Relaxed surfaces of Nb4Al2C (Fd-3m)

Miller indices refer to the conventional cell with roughly a = 12.0 Å. A slab's termination, or an adsorbate's site, needn't be the most stable one. Unless it was free, the lattice is the bulk crystal's, which may come from another functional.

A (111) slab with H added as an adsorbate (16 Al, 8 C, 1 H and 32 Nb atoms), relaxed in r2SCAN with the first 28 atoms held:
57
Lattice="8.4715 0 0 -4.2357 7.3365 0 0 0 27.1117" pbc="T T F"
Al -2.118 6.114 5.829
Al -0.69 2.047 6.218
Al 4.926 2.047 6.218
Al 2.118 6.911 6.218
Nb 2.118 1.857 6.56
Nb 0.549 4.574 6.56
Nb 3.686 4.574 6.56
Nb -2.118 3.952 7.443
Nb -3.99 7.195 7.443
Nb -0.246 7.195 7.443
C 2.118 3.668 7.729
Al 6.354 1.223 8.453
Nb 0.525 2.749 8.96
Nb 3.711 2.749 8.96
Nb 2.118 5.508 8.96
Al 2.118 0.57 9.168
Al -0.565 5.217 9.168
Al 4.801 5.217 9.168
Nb 4.726 0.283 10.627
Nb 7.981 0.283 10.627
Nb 6.354 3.102 10.627
C 0 2.446 11.091
C 4.236 2.446 11.091
Nb -2.118 6.114 11.091
C 2.118 6.114 11.091
Nb 2.118 1.789 11.555
Nb 0.491 4.608 11.555
Nb 3.745 4.608 11.555
Al -2.118 4.378 13.115
Al -3.621 6.982 13.115
Al -0.614 6.982 13.115
Nb -0.499 2.158 13.254
Nb 4.734 2.158 13.254
Nb 2.118 6.69 13.254
Al 2.118 3.668 13.463
C 6.354 1.223 14.561
Nb 2.118 1.318 14.577
Nb 0.083 4.843 14.576
Nb 4.153 4.844 14.576
Al -2.117 6.113 15.581
Nb 4.723 0.281 15.788
Nb 7.984 0.282 15.788
Nb 6.354 3.106 15.788
Al 0.716 2.859 16.276
Al 3.521 2.859 16.275
Al 2.118 5.288 16.276
Nb 2.118 0.756 17.54
Nb -0.403 5.124 17.54
Nb 4.639 5.124 17.54
C -2.118 3.68 18.026
C -4.225 7.331 18.026
C -0.01 7.331 18.026
Nb -0.65 2.07 18.375
Nb 4.886 2.071 18.375
Nb 2.118 6.864 18.375
Nb 2.119 3.668 18.556
H 6.354 1.223 19.51

A (111) slab with H added as an adsorbate (16 Al, 8 C, 1 H and 32 Nb atoms), relaxed in r2SCAN with the first 28 atoms held:
57
Lattice="8.4715 0 0 -4.2357 7.3365 0 0 0 27.1117" pbc="T T F"
Al -2.118 6.114 5.829
Al -0.69 2.047 6.218
Al 4.926 2.047 6.218
Al 2.118 6.911 6.218
Nb 2.118 1.857 6.56
Nb 0.549 4.574 6.56
Nb 3.686 4.574 6.56
Nb -2.118 3.952 7.443
Nb -3.99 7.195 7.443
Nb -0.246 7.195 7.443
C 2.118 3.668 7.729
Al 6.354 1.223 8.453
Nb 0.525 2.749 8.96
Nb 3.711 2.749 8.96
Nb 2.118 5.508 8.96
Al 2.118 0.57 9.168
Al -0.565 5.217 9.168
Al 4.801 5.217 9.168
Nb 4.726 0.283 10.627
Nb 7.981 0.283 10.627
Nb 6.354 3.102 10.627
C 0 2.446 11.091
C 4.236 2.446 11.091
Nb -2.118 6.114 11.091
C 2.118 6.114 11.091
Nb 2.118 1.789 11.555
Nb 0.491 4.608 11.555
Nb 3.745 4.608 11.555
Al -2.118 4.388 13.129
Al -3.605 6.979 13.138
Al -0.631 6.978 13.138
Nb -0.508 2.152 13.243
Nb 4.744 2.152 13.244
Nb 2.118 6.689 13.257
Al 2.118 3.667 13.434
C 6.354 1.223 14.558
Nb 2.118 1.365 14.606
Nb 0.11 4.815 14.582
Nb 4.127 4.816 14.581
Al -2.118 6.118 15.522
Nb 4.708 0.287 15.781
Nb 7.999 0.287 15.782
Nb 6.354 3.107 15.789
Al 0.73 2.874 16.341
Al 3.505 2.875 16.34
Al 2.118 5.331 16.284
Nb 2.118 0.688 17.549
Nb -0.444 5.156 17.535
Nb 4.68 5.157 17.536
C 4.242 0.003 18.035
C 8.463 0.002 18.035
C -2.117 3.693 18.025
Nb -0.661 2.066 18.377
Nb 4.895 2.068 18.377
Nb 2.117 6.814 18.434
Nb 2.118 3.814 18.613
H 2.118 5.381 19.772

A (111) slab with H added as an adsorbate (16 Al, 8 C, 1 H and 32 Nb atoms), relaxed in r2SCAN with the first 28 atoms held:
57
Lattice="8.4715 0 0 -4.2357 7.3365 0 0 0 27.1117" pbc="T T F"
Nb 2.118 3.668 6.153
Nb -0.639 2.076 6.289
Nb 4.875 2.076 6.289
Nb 2.118 6.852 6.289
C -2.118 3.674 6.592
C -4.231 7.334 6.592
C -0.005 7.334 6.592
Nb 2.118 0.771 7.07
Nb -0.391 5.117 7.07
Nb 4.627 5.117 7.07
Al 0.702 2.851 8.429
Al 3.534 2.851 8.429
Al 2.118 5.303 8.429
Nb 4.723 0.282 8.838
Nb 7.984 0.282 8.838
Nb 6.354 3.105 8.838
Al -2.118 6.114 8.945
Nb 2.118 1.223 10.062
C 6.354 1.223 10.062
Nb 0 4.891 10.062
Nb 4.236 4.891 10.062
Al 2.118 3.668 11.081
Nb -0.491 2.162 11.328
Nb 4.726 2.162 11.328
Nb 2.118 6.68 11.328
Al -2.118 4.338 11.555
Al -3.655 7.001 11.555
Al -0.58 7.001 11.555
Nb 2.118 1.767 13.027
Nb 0.471 4.618 13.027
Nb 3.765 4.618 13.027
C -0.001 2.445 13.486
C 4.237 2.445 13.486
C 2.118 6.114 13.486
Nb -2.118 6.114 13.585
Nb 4.763 0.304 14
Nb 7.944 0.304 14
Nb 6.354 3.06 14.001
Al 2.118 0.604 15.446
Al -0.535 5.2 15.446
Al 4.771 5.2 15.446
Nb 0.5 2.735 15.625
Nb 3.735 2.735 15.625
Nb 2.118 5.535 15.625
Al 6.354 1.223 16.165
C 2.118 3.668 16.763
Nb -2.118 3.97 17.165
Nb -3.976 7.187 17.163
Nb -0.26 7.187 17.163
Nb 2.118 1.926 18.042
Nb 0.61 4.539 18.04
Nb 3.626 4.539 18.04
Al -0.71 2.036 18.371
Al 4.945 2.036 18.371
Al 2.118 6.933 18.371
Al -2.118 6.116 18.796
H 2.118 3.669 19.222

A (111) slab with OH added as an adsorbate (16 Al, 8 C, 1 H, 32 Nb and 1 O atoms), relaxed in r2SCAN with the first 28 atoms held:
58
Lattice="8.4715 0 0 -4.2357 7.3365 0 0 0 27.1117" pbc="T T F"
Al -2.118 6.114 5.829
Al -0.69 2.047 6.218
Al 4.926 2.047 6.218
Al 2.118 6.911 6.218
Nb 2.118 1.857 6.56
Nb 0.549 4.574 6.56
Nb 3.686 4.574 6.56
Nb -2.118 3.952 7.443
Nb -3.99 7.195 7.443
Nb -0.246 7.195 7.443
C 2.118 3.668 7.729
Al 6.354 1.223 8.453
Nb 0.525 2.749 8.96
Nb 3.711 2.749 8.96
Nb 2.118 5.508 8.96
Al 2.118 0.57 9.168
Al -0.565 5.217 9.168
Al 4.801 5.217 9.168
Nb 4.726 0.283 10.627
Nb 7.981 0.283 10.627
Nb 6.354 3.102 10.627
C 0 2.446 11.091
C 4.236 2.446 11.091
Nb -2.118 6.114 11.091
C 2.118 6.114 11.091
Nb 2.118 1.789 11.555
Nb 0.491 4.608 11.555
Nb 3.745 4.608 11.555
Al -2.118 4.393 13.138
Al -3.603 6.979 13.143
Al -0.633 6.979 13.141
Nb -0.505 2.154 13.247
Nb 4.742 2.154 13.246
Nb 2.118 6.694 13.252
Al 2.117 3.671 13.427
C 6.353 1.224 14.556
Nb 2.12 1.376 14.602
Nb 0.119 4.821 14.588
Nb 4.116 4.817 14.587
Al -2.121 6.124 15.507
Nb 4.711 0.285 15.782
Nb 7.993 0.287 15.786
Nb 6.351 3.107 15.789
Al 0.727 2.867 16.34
Al 3.504 2.869 16.35
Al 2.118 5.324 16.328
Nb -0.463 5.151 17.503
Nb 4.692 5.152 17.511
Nb 2.12 0.682 17.553
C 8.462 0.011 18.034
C -2.12 3.676 18.03
C 0.005 7.329 18.039
Nb -0.643 2.077 18.389
Nb 4.894 2.053 18.38
Nb 2.122 6.838 18.466
Nb 2.108 3.786 18.662
O 2.07 5.364 20.045
H 1.488 5.445 20.807

A (111) slab with OH added as an adsorbate (16 Al, 8 C, 1 H, 32 Nb and 1 O atoms), relaxed in r2SCAN with the first 28 atoms held:
58
Lattice="8.4715 0 0 -4.2357 7.3365 0 0 0 27.1117" pbc="T T F"
Al -2.118 6.114 5.829
Al -0.69 2.047 6.218
Al 4.926 2.047 6.218
Al 2.118 6.911 6.218
Nb 2.118 1.857 6.56
Nb 0.549 4.574 6.56
Nb 3.686 4.574 6.56
Nb -2.118 3.952 7.443
Nb -3.99 7.195 7.443
Nb -0.246 7.195 7.443
C 2.118 3.668 7.729
Al 6.354 1.223 8.453
Nb 0.525 2.749 8.96
Nb 3.711 2.749 8.96
Nb 2.118 5.508 8.96
Al 2.118 0.57 9.168
Al -0.565 5.217 9.168
Al 4.801 5.217 9.168
Nb 4.726 0.283 10.627
Nb 7.981 0.283 10.627
Nb 6.354 3.102 10.627
C 0 2.446 11.091
C 4.236 2.446 11.091
Nb -2.118 6.114 11.091
C 2.118 6.114 11.091
Nb 2.118 1.789 11.555
Nb 0.491 4.608 11.555
Nb 3.745 4.608 11.555
Al -2.119 4.374 13.108
Al -3.625 6.984 13.108
Al -0.612 6.984 13.109
Nb -0.496 2.159 13.258
Nb 4.73 2.16 13.258
Nb 2.117 6.685 13.258
Al 2.12 3.668 13.472
C 6.353 1.223 14.557
Nb 2.116 1.308 14.576
Nb 0.075 4.847 14.574
Nb 4.162 4.85 14.576
Al -2.116 6.113 15.585
Nb 4.72 0.28 15.783
Nb 7.985 0.28 15.783
Nb 6.353 3.109 15.783
Al 0.706 2.854 16.27
Al 3.527 2.855 16.27
Al 2.117 5.298 16.269
Nb 2.117 0.762 17.542
Nb -0.399 5.121 17.542
Nb 4.634 5.123 17.542
C -2.119 3.691 17.99
C -4.219 7.327 17.989
C -0.02 7.326 17.989
Nb -0.659 2.067 18.411
Nb 4.895 2.065 18.41
Nb 2.116 6.872 18.411
Nb 2.114 3.671 18.525
O 6.355 1.221 19.885
H 6.357 1.222 20.847

A (111) slab with OH added as an adsorbate (16 Al, 8 C, 1 H, 32 Nb and 1 O atoms), relaxed in r2SCAN with the first 28 atoms held:
58
Lattice="8.4715 0 0 -4.2357 7.3365 0 0 0 27.1117" pbc="T T F"
Al -2.118 6.114 5.829
Al -0.69 2.047 6.218
Al 4.926 2.047 6.218
Al 2.118 6.911 6.218
Nb 2.118 1.857 6.56
Nb 0.549 4.574 6.56
Nb 3.686 4.574 6.56
Nb -2.118 3.952 7.443
Nb -3.99 7.195 7.443
Nb -0.246 7.195 7.443
C 2.118 3.668 7.729
Al 6.354 1.223 8.453
Nb 0.525 2.749 8.96
Nb 3.711 2.749 8.96
Nb 2.118 5.508 8.96
Al 2.118 0.57 9.168
Al -0.565 5.217 9.168
Al 4.801 5.217 9.168
Nb 4.726 0.283 10.627
Nb 7.981 0.283 10.627
Nb 6.354 3.102 10.627
C 0 2.446 11.091
C 4.236 2.446 11.091
Nb -2.118 6.114 11.091
C 2.118 6.114 11.091
Nb 2.118 1.789 11.555
Nb 0.491 4.608 11.555
Nb 3.745 4.608 11.555
Al -2.119 4.394 13.137
Al -3.607 6.973 13.137
Al -0.629 6.975 13.136
Nb -0.503 2.156 13.251
Nb 4.739 2.155 13.251
Nb 2.118 6.695 13.251
Al 2.117 3.668 13.428
C 6.354 1.223 14.557
Nb 2.119 1.363 14.593
Nb 0.121 4.822 14.589
Nb 4.112 4.82 14.593
Al -2.118 6.113 15.52
Nb 4.719 0.28 15.781
Nb 7.989 0.279 15.78
Nb 6.353 3.111 15.781
Al 0.691 2.847 16.307
Al 3.543 2.845 16.312
Al 2.116 5.315 16.308
Nb 2.117 0.709 17.537
Nb -0.443 5.148 17.539
Nb 4.68 5.15 17.537
C -2.119 3.682 18.035
C -4.228 7.333 18.036
C -0.011 7.332 18.036
Nb -0.667 2.064 18.371
Nb 4.903 2.062 18.374
Nb 2.116 6.883 18.372
Nb 2.105 3.675 18.708
O 2.089 3.685 20.59
H 1.955 3.79 21.528

A (111) slab (16 Al, 8 C and 32 Nb atoms), relaxed in RPBE with the first 24 atoms held:
56
Lattice="8.5343 0 0 -4.2671 7.3909 0 0 0 27.2042" pbc="T T F"
Al 2.134 0.562 10.401
Al -0.58 5.262 10.401
Al 4.847 5.262 10.401
Nb 4.763 0.286 11.913
Nb 8.039 0.286 11.913
Nb 6.401 3.123 11.913
C 0 2.464 12.38
C 4.267 2.464 12.38
Nb -2.134 6.159 12.38
C 2.134 6.159 12.38
Nb 2.134 1.804 12.846
Nb 0.495 4.641 12.846
Nb 3.772 4.641 12.846
Al -2.134 4.365 14.358
Al -3.687 7.056 14.358
Al -0.58 7.056 14.358
Nb -0.495 2.178 14.588
Nb 4.763 2.178 14.588
Nb 2.134 6.731 14.588
Al 2.134 3.695 14.832
Nb 2.134 1.232 15.864
C 6.401 1.232 15.864
Nb 0 4.927 15.864
Nb 4.267 4.927 15.864
Al -2.134 6.159 7.057
Al -0.687 2.067 7.429
Al 4.954 2.067 7.429
Al 2.134 6.952 7.429
Nb 2.134 1.883 7.813
Nb 0.564 4.602 7.813
Nb 3.703 4.602 7.813
Nb -2.134 3.965 8.671
Nb -4.034 7.256 8.671
Nb -0.233 7.256 8.671
C 2.134 3.695 8.999
Al 6.401 1.232 9.716
Nb 0.531 2.77 10.234
Nb 3.736 2.77 10.234
Nb 2.134 5.546 10.234
Al -2.134 6.159 16.991
Nb 4.761 0.285 17.097
Nb 8.04 0.285 17.097
Nb 6.401 3.125 17.097
Al 0.702 2.869 17.507
Al 3.565 2.869 17.507
Al 2.134 5.349 17.507
Nb 2.134 0.775 18.876
Nb -0.396 5.156 18.876
Nb 4.663 5.156 18.876
C -2.134 3.701 19.358
C -4.262 7.388 19.358
C -0.005 7.388 19.358
Nb -0.65 2.088 19.656
Nb 4.917 2.088 19.656
Nb 2.134 6.909 19.656
Nb 2.134 3.695 19.796

A (111) slab with N added as an adsorbate (16 Al, 8 C, 1 N and 32 Nb atoms), relaxed in RPBE with the first 39 atoms held:
57
Lattice="8.5343 0 0 -4.2671 7.3909 0 0 0 27.2042" pbc="T T F"
Al -2.134 6.159 5.807
Al -0.687 2.067 6.179
Al 4.954 2.067 6.179
Al 2.134 6.952 6.179
Nb 2.134 1.883 6.563
Nb 0.564 4.602 6.563
Nb 3.703 4.602 6.563
Nb -2.134 3.965 7.421
Nb -4.034 7.256 7.421
Nb -0.233 7.256 7.421
C 2.134 3.695 7.749
Al 6.401 1.232 8.466
Nb 0.531 2.77 8.984
Nb 3.736 2.77 8.984
Nb 2.134 5.546 8.984
Al 2.134 0.562 9.151
Al -0.58 5.262 9.151
Al 4.847 5.262 9.151
Nb 4.763 0.286 10.663
Nb 8.039 0.286 10.663
Nb 6.401 3.123 10.663
C 0 2.464 11.13
C 4.267 2.464 11.13
Nb -2.134 6.159 11.13
C 2.134 6.159 11.13
Nb 2.134 1.804 11.596
Nb 0.495 4.641 11.596
Nb 3.772 4.641 11.596
Al -2.134 4.365 13.108
Al -3.687 7.056 13.108
Al -0.58 7.056 13.108
Nb -0.495 2.178 13.338
Nb 4.763 2.178 13.338
Nb 2.134 6.731 13.338
Al 2.134 3.695 13.582
Nb 2.134 1.232 14.614
C 6.401 1.232 14.614
Nb 0 4.927 14.614
Nb 4.267 4.927 14.614
Al -2.134 6.159 15.732
Nb 4.766 0.287 15.842
Nb 8.036 0.288 15.841
Nb 6.401 3.12 15.842
Al 0.706 2.871 16.268
Al 3.561 2.871 16.268
Al 2.134 5.343 16.268
Nb 2.134 0.792 17.61
Nb -0.383 5.145 17.611
Nb 4.65 5.145 17.611
C -2.134 3.737 17.999
C -4.228 7.367 17.999
C -0.039 7.367 17.999
Nb -0.67 2.073 18.492
Nb 4.938 2.075 18.492
Nb 2.132 6.93 18.493
Nb 2.134 3.696 18.605
N 6.401 1.23 19.586

A (111) slab with N added as an adsorbate (16 Al, 8 C, 1 N and 32 Nb atoms), relaxed in RPBE with the first 39 atoms held:
57
Lattice="8.5343 0 0 -4.2671 7.3909 0 0 0 27.2042" pbc="T T F"
Al -2.134 6.159 5.807
Al -0.687 2.067 6.179
Al 4.954 2.067 6.179
Al 2.134 6.952 6.179
Nb 2.134 1.883 6.563
Nb 0.564 4.602 6.563
Nb 3.703 4.602 6.563
Nb -2.134 3.965 7.421
Nb -4.034 7.256 7.421
Nb -0.233 7.256 7.421
C 2.134 3.695 7.749
Al 6.401 1.232 8.466
Nb 0.531 2.77 8.984
Nb 3.736 2.77 8.984
Nb 2.134 5.546 8.984
Al 2.134 0.562 9.151
Al -0.58 5.262 9.151
Al 4.847 5.262 9.151
Nb 4.763 0.286 10.663
Nb 8.039 0.286 10.663
Nb 6.401 3.123 10.663
C 0 2.464 11.13
C 4.267 2.464 11.13
Nb -2.134 6.159 11.13
C 2.134 6.159 11.13
Nb 2.134 1.804 11.596
Nb 0.495 4.641 11.596
Nb 3.772 4.641 11.596
Al -2.134 4.365 13.108
Al -3.687 7.056 13.108
Al -0.58 7.056 13.108
Nb -0.495 2.178 13.338
Nb 4.763 2.178 13.338
Nb 2.134 6.731 13.338
Al 2.134 3.695 13.582
Nb 2.134 1.232 14.614
C 6.401 1.232 14.614
Nb 0 4.927 14.614
Nb 4.267 4.927 14.614
Al -2.124 6.164 15.7
Nb 8.051 0.278 15.833
Nb 6.4 3.138 15.833
Nb 4.76 0.284 15.858
Al 3.578 2.857 16.241
Al 2.13 5.366 16.241
Al 0.686 2.859 16.263
Nb 2.141 0.741 17.606
Nb -0.422 5.18 17.606
Nb 4.731 5.195 17.609
C 6.385 3.673 18.073
C -0.004 7.389 18.111
C 4.239 7.388 18.073
Nb 4.913 2.096 18.415
Nb 2.138 6.902 18.415
Nb -0.587 2.125 18.524
Nb 2.135 3.696 18.619
N 0.766 2.906 19.668

A (111) slab with H added as an adsorbate (16 Al, 8 C, 1 H and 32 Nb atoms), relaxed in RPBE with the first 39 atoms held:
57
Lattice="8.5343 0 0 -4.2671 7.3909 0 0 0 27.2042" pbc="T T F"
Al -2.134 6.159 5.807
Al -0.687 2.067 6.179
Al 4.954 2.067 6.179
Al 2.134 6.952 6.179
Nb 2.134 1.883 6.563
Nb 0.564 4.602 6.563
Nb 3.703 4.602 6.563
Nb -2.134 3.965 7.421
Nb -4.034 7.256 7.421
Nb -0.233 7.256 7.421
C 2.134 3.695 7.749
Al 6.401 1.232 8.466
Nb 0.531 2.77 8.984
Nb 3.736 2.77 8.984
Nb 2.134 5.546 8.984
Al 2.134 0.562 9.151
Al -0.58 5.262 9.151
Al 4.847 5.262 9.151
Nb 4.763 0.286 10.663
Nb 8.039 0.286 10.663
Nb 6.401 3.123 10.663
C 0 2.464 11.13
C 4.267 2.464 11.13
Nb -2.134 6.159 11.13
C 2.134 6.159 11.13
Nb 2.134 1.804 11.596
Nb 0.495 4.641 11.596
Nb 3.772 4.641 11.596
Al -2.134 4.365 13.108
Al -3.687 7.056 13.108
Al -0.58 7.056 13.108
Nb -0.495 2.178 13.338
Nb 4.763 2.178 13.338
Nb 2.134 6.731 13.338
Al 2.134 3.695 13.582
Nb 2.134 1.232 14.614
C 6.401 1.232 14.614
Nb 0 4.927 14.614
Nb 4.267 4.927 14.614
Al -2.134 6.159 15.747
Nb 4.764 0.287 15.853
Nb 8.037 0.287 15.853
Nb 6.401 3.122 15.853
Al 0.711 2.874 16.261
Al 3.556 2.874 16.261
Al 2.134 5.338 16.261
Nb 2.135 0.791 17.614
Nb -0.381 5.148 17.614
Nb 4.648 5.148 17.614
C -2.133 3.708 18.094
C -4.256 7.385 18.095
C -0.009 7.386 18.094
Nb -0.657 2.084 18.419
Nb 4.926 2.084 18.419
Nb 2.134 6.919 18.419
Nb 2.133 3.696 18.571
H 6.402 1.232 19.578

A (111) slab with H added as an adsorbate (16 Al, 8 C, 1 H and 32 Nb atoms), relaxed in RPBE with the first 39 atoms held:
57
Lattice="8.5343 0 0 -4.2671 7.3909 0 0 0 27.2042" pbc="T T F"
Al -2.134 6.159 5.807
Al -0.687 2.067 6.179
Al 4.954 2.067 6.179
Al 2.134 6.952 6.179
Nb 2.134 1.883 6.563
Nb 0.564 4.602 6.563
Nb 3.703 4.602 6.563
Nb -2.134 3.965 7.421
Nb -4.034 7.256 7.421
Nb -0.233 7.256 7.421
C 2.134 3.695 7.749
Al 6.401 1.232 8.466
Nb 0.531 2.77 8.984
Nb 3.736 2.77 8.984
Nb 2.134 5.546 8.984
Al 2.134 0.562 9.151
Al -0.58 5.262 9.151
Al 4.847 5.262 9.151
Nb 4.763 0.286 10.663
Nb 8.039 0.286 10.663
Nb 6.401 3.123 10.663
C 0 2.464 11.13
C 4.267 2.464 11.13
Nb -2.134 6.159 11.13
C 2.134 6.159 11.13
Nb 2.134 1.804 11.596
Nb 0.495 4.641 11.596
Nb 3.772 4.641 11.596
Al -2.134 4.365 13.108
Al -3.687 7.056 13.108
Al -0.58 7.056 13.108
Nb -0.495 2.178 13.338
Nb 4.763 2.178 13.338
Nb 2.134 6.731 13.338
Al 2.134 3.695 13.582
Nb 2.134 1.232 14.614
C 6.401 1.232 14.614
Nb 0 4.927 14.614
Nb 4.267 4.927 14.614
Al -2.134 6.164 15.713
Nb 4.751 0.286 15.842
Nb 8.05 0.286 15.843
Nb 6.401 3.125 15.851
Al 2.134 5.377 16.245
Al 0.716 2.873 16.276
Al 3.552 2.873 16.276
Nb 2.135 0.73 17.622
Nb -0.419 5.169 17.607
Nb 4.686 5.169 17.608
C -2.134 3.713 18.096
C 0.005 7.389 18.101
C 4.263 7.389 18.101
Nb -0.656 2.08 18.408
Nb 4.924 2.08 18.409
Nb 2.134 6.855 18.466
Nb 2.135 3.818 18.579
H 2.14 5.379 19.781

A (111) slab with H added as an adsorbate (16 Al, 8 C, 1 H and 32 Nb atoms), relaxed in RPBE with the first 38 atoms held:
57
Lattice="8.5343 0 0 -4.2671 7.3909 0 0 0 27.2042" pbc="T T F"
Nb 2.134 3.695 6.158
Nb -0.65 2.088 6.298
Nb 4.917 2.088 6.298
Nb 2.134 6.909 6.298
C -2.134 3.701 6.596
C -4.262 7.388 6.596
C -0.005 7.388 6.596
Nb 2.134 0.775 7.078
Nb -0.396 5.156 7.078
Nb 4.663 5.156 7.078
Al 0.702 2.869 8.447
Al 3.565 2.869 8.447
Al 2.134 5.349 8.447
Nb 4.761 0.285 8.857
Nb 8.04 0.285 8.857
Nb 6.401 3.125 8.857
Al -2.134 6.159 8.963
Nb 2.134 1.232 10.091
C 6.401 1.232 10.091
Nb 0 4.927 10.091
Nb 4.267 4.927 10.091
Al 2.134 3.695 11.123
Nb -0.495 2.178 11.366
Nb 4.763 2.178 11.366
Nb 2.134 6.731 11.366
Al -2.134 4.365 11.596
Al -3.687 7.056 11.596
Al -0.58 7.056 11.596
Nb 2.134 1.804 13.108
Nb 0.495 4.641 13.108
Nb 3.772 4.641 13.108
C 0 2.464 13.575
C 4.267 2.464 13.575
Nb -2.134 6.159 13.575
C 2.134 6.159 13.575
Nb 4.763 0.286 14.041
Nb 8.039 0.286 14.041
Nb 6.401 3.123 14.041
Al 2.134 0.574 15.522
Al -0.57 5.256 15.522
Al 4.837 5.256 15.522
Nb 0.508 2.757 15.713
Nb 3.76 2.757 15.713
Nb 2.134 5.573 15.713
Al 6.4 1.232 16.223
C 2.134 3.695 16.854
Nb -2.133 3.979 17.273
Nb -0.245 7.249 17.272
Nb -4.023 7.25 17.272
Nb 2.134 1.942 18.139
Nb 0.616 4.572 18.139
Nb 3.652 4.572 18.139
Al -0.703 2.058 18.496
Al 4.971 2.057 18.496
Al 2.133 6.973 18.496
Al -2.135 6.161 18.908
H 2.135 3.696 19.314

A (111) slab with H added as an adsorbate (16 Al, 8 C, 1 H and 32 Nb atoms), relaxed in RPBE with the first 39 atoms held:
57
Lattice="8.5343 0 0 -4.2671 7.3909 0 0 0 27.2042" pbc="T T F"
Al -2.134 6.159 5.807
Al -0.687 2.067 6.179
Al 4.954 2.067 6.179
Al 2.134 6.952 6.179
Nb 2.134 1.883 6.563
Nb 0.564 4.602 6.563
Nb 3.703 4.602 6.563
Nb -2.134 3.965 7.421
Nb -4.034 7.256 7.421
Nb -0.233 7.256 7.421
C 2.134 3.695 7.749
Al 6.401 1.232 8.466
Nb 0.531 2.77 8.984
Nb 3.736 2.77 8.984
Nb 2.134 5.546 8.984
Al 2.134 0.562 9.151
Al -0.58 5.262 9.151
Al 4.847 5.262 9.151
Nb 4.763 0.286 10.663
Nb 8.039 0.286 10.663
Nb 6.401 3.123 10.663
C 0 2.464 11.13
C 4.267 2.464 11.13
Nb -2.134 6.159 11.13
C 2.134 6.159 11.13
Nb 2.134 1.804 11.596
Nb 0.495 4.641 11.596
Nb 3.772 4.641 11.596
Al -2.134 4.365 13.108
Al -3.687 7.056 13.108
Al -0.58 7.056 13.108
Nb -0.495 2.178 13.338
Nb 4.763 2.178 13.338
Nb 2.134 6.731 13.338
Al 2.134 3.695 13.582
Nb 2.134 1.232 14.614
C 6.401 1.232 14.614
Nb 0 4.927 14.614
Nb 4.267 4.927 14.614
Al -2.134 6.159 15.732
Nb 4.759 0.284 15.837
Nb 8.043 0.284 15.837
Nb 6.401 3.128 15.837
Al 0.682 2.857 16.245
Al 3.585 2.857 16.245
Al 2.134 5.372 16.245
Nb 2.134 0.779 17.608
Nb -0.392 5.154 17.608
Nb 4.659 5.154 17.608
C -2.134 3.707 18.089
C -4.257 7.385 18.089
C -0.01 7.385 18.089
Nb -0.659 2.083 18.406
Nb 4.926 2.083 18.406
Nb 2.134 6.92 18.406
Nb 2.134 3.695 18.617
H 2.134 3.695 20.439

A (111) slab with OH added as an adsorbate (16 Al, 8 C, 1 H, 32 Nb and 1 O atoms), relaxed in RPBE with the first 39 atoms held:
58
Lattice="8.5343 0 0 -4.2671 7.3909 0 0 0 27.2042" pbc="T T F"
Al -2.134 6.159 5.807
Al -0.687 2.067 6.179
Al 4.954 2.067 6.179
Al 2.134 6.952 6.179
Nb 2.134 1.883 6.563
Nb 0.564 4.602 6.563
Nb 3.703 4.602 6.563
Nb -2.134 3.965 7.421
Nb -4.034 7.256 7.421
Nb -0.233 7.256 7.421
C 2.134 3.695 7.749
Al 6.401 1.232 8.466
Nb 0.531 2.77 8.984
Nb 3.736 2.77 8.984
Nb 2.134 5.546 8.984
Al 2.134 0.562 9.151
Al -0.58 5.262 9.151
Al 4.847 5.262 9.151
Nb 4.763 0.286 10.663
Nb 8.039 0.286 10.663
Nb 6.401 3.123 10.663
C 0 2.464 11.13
C 4.267 2.464 11.13
Nb -2.134 6.159 11.13
C 2.134 6.159 11.13
Nb 2.134 1.804 11.596
Nb 0.495 4.641 11.596
Nb 3.772 4.641 11.596
Al -2.134 4.365 13.108
Al -3.687 7.056 13.108
Al -0.58 7.056 13.108
Nb -0.495 2.178 13.338
Nb 4.763 2.178 13.338
Nb 2.134 6.731 13.338
Al 2.134 3.695 13.582
Nb 2.134 1.232 14.614
C 6.401 1.232 14.614
Nb 0 4.927 14.614
Nb 4.267 4.927 14.614
Al -2.136 6.164 15.702
Nb 4.753 0.28 15.84
Nb 8.048 0.284 15.843
Nb 6.401 3.124 15.844
Al 0.72 2.87 16.275
Al 3.548 2.867 16.28
Al 2.134 5.375 16.273
Nb 2.139 0.722 17.625
Nb -0.428 5.158 17.571
Nb 4.686 5.155 17.577
C 8.524 0 18.093
C -2.133 3.701 18.091
C 0.008 7.378 18.103
Nb -0.647 2.083 18.409
Nb 4.932 2.065 18.401
Nb 2.136 6.87 18.502
Nb 2.129 3.807 18.631
O 2.078 5.346 20.102
H 1.388 5.396 20.783

A (111) slab with OH added as an adsorbate (16 Al, 8 C, 1 H, 32 Nb and 1 O atoms), relaxed in RPBE with the first 39 atoms held:
58
Lattice="8.5343 0 0 -4.2671 7.3909 0 0 0 27.2042" pbc="T T F"
Al -2.134 6.159 5.807
Al -0.687 2.067 6.179
Al 4.954 2.067 6.179
Al 2.134 6.952 6.179
Nb 2.134 1.883 6.563
Nb 0.564 4.602 6.563
Nb 3.703 4.602 6.563
Nb -2.134 3.965 7.421
Nb -4.034 7.256 7.421
Nb -0.233 7.256 7.421
C 2.134 3.695 7.749
Al 6.401 1.232 8.466
Nb 0.531 2.77 8.984
Nb 3.736 2.77 8.984
Nb 2.134 5.546 8.984
Al 2.134 0.562 9.151
Al -0.58 5.262 9.151
Al 4.847 5.262 9.151
Nb 4.763 0.286 10.663
Nb 8.039 0.286 10.663
Nb 6.401 3.123 10.663
C 0 2.464 11.13
C 4.267 2.464 11.13
Nb -2.134 6.159 11.13
C 2.134 6.159 11.13
Nb 2.134 1.804 11.596
Nb 0.495 4.641 11.596
Nb 3.772 4.641 11.596
Al -2.134 4.365 13.108
Al -3.687 7.056 13.108
Al -0.58 7.056 13.108
Nb -0.495 2.178 13.338
Nb 4.763 2.178 13.338
Nb 2.134 6.731 13.338
Al 2.134 3.695 13.582
Nb 2.134 1.232 14.614
C 6.401 1.232 14.614
Nb 0 4.927 14.614
Nb 4.267 4.927 14.614
Al -2.133 6.158 15.719
Nb 4.758 0.283 15.839
Nb 8.045 0.282 15.836
Nb 6.4 3.129 15.839
Al 0.69 2.862 16.252
Al 3.577 2.862 16.259
Al 2.134 5.361 16.253
Nb 2.131 0.756 17.606
Nb -0.404 5.16 17.611
Nb 4.678 5.167 17.607
C -2.135 3.714 18.099
C -4.258 7.385 18.098
C -0.016 7.383 18.099
Nb -0.671 2.081 18.392
Nb 4.939 2.076 18.398
Nb 2.13 6.93 18.392
Nb 2.106 3.711 18.706
O 2.136 3.69 20.626
H 1.604 4.005 21.368
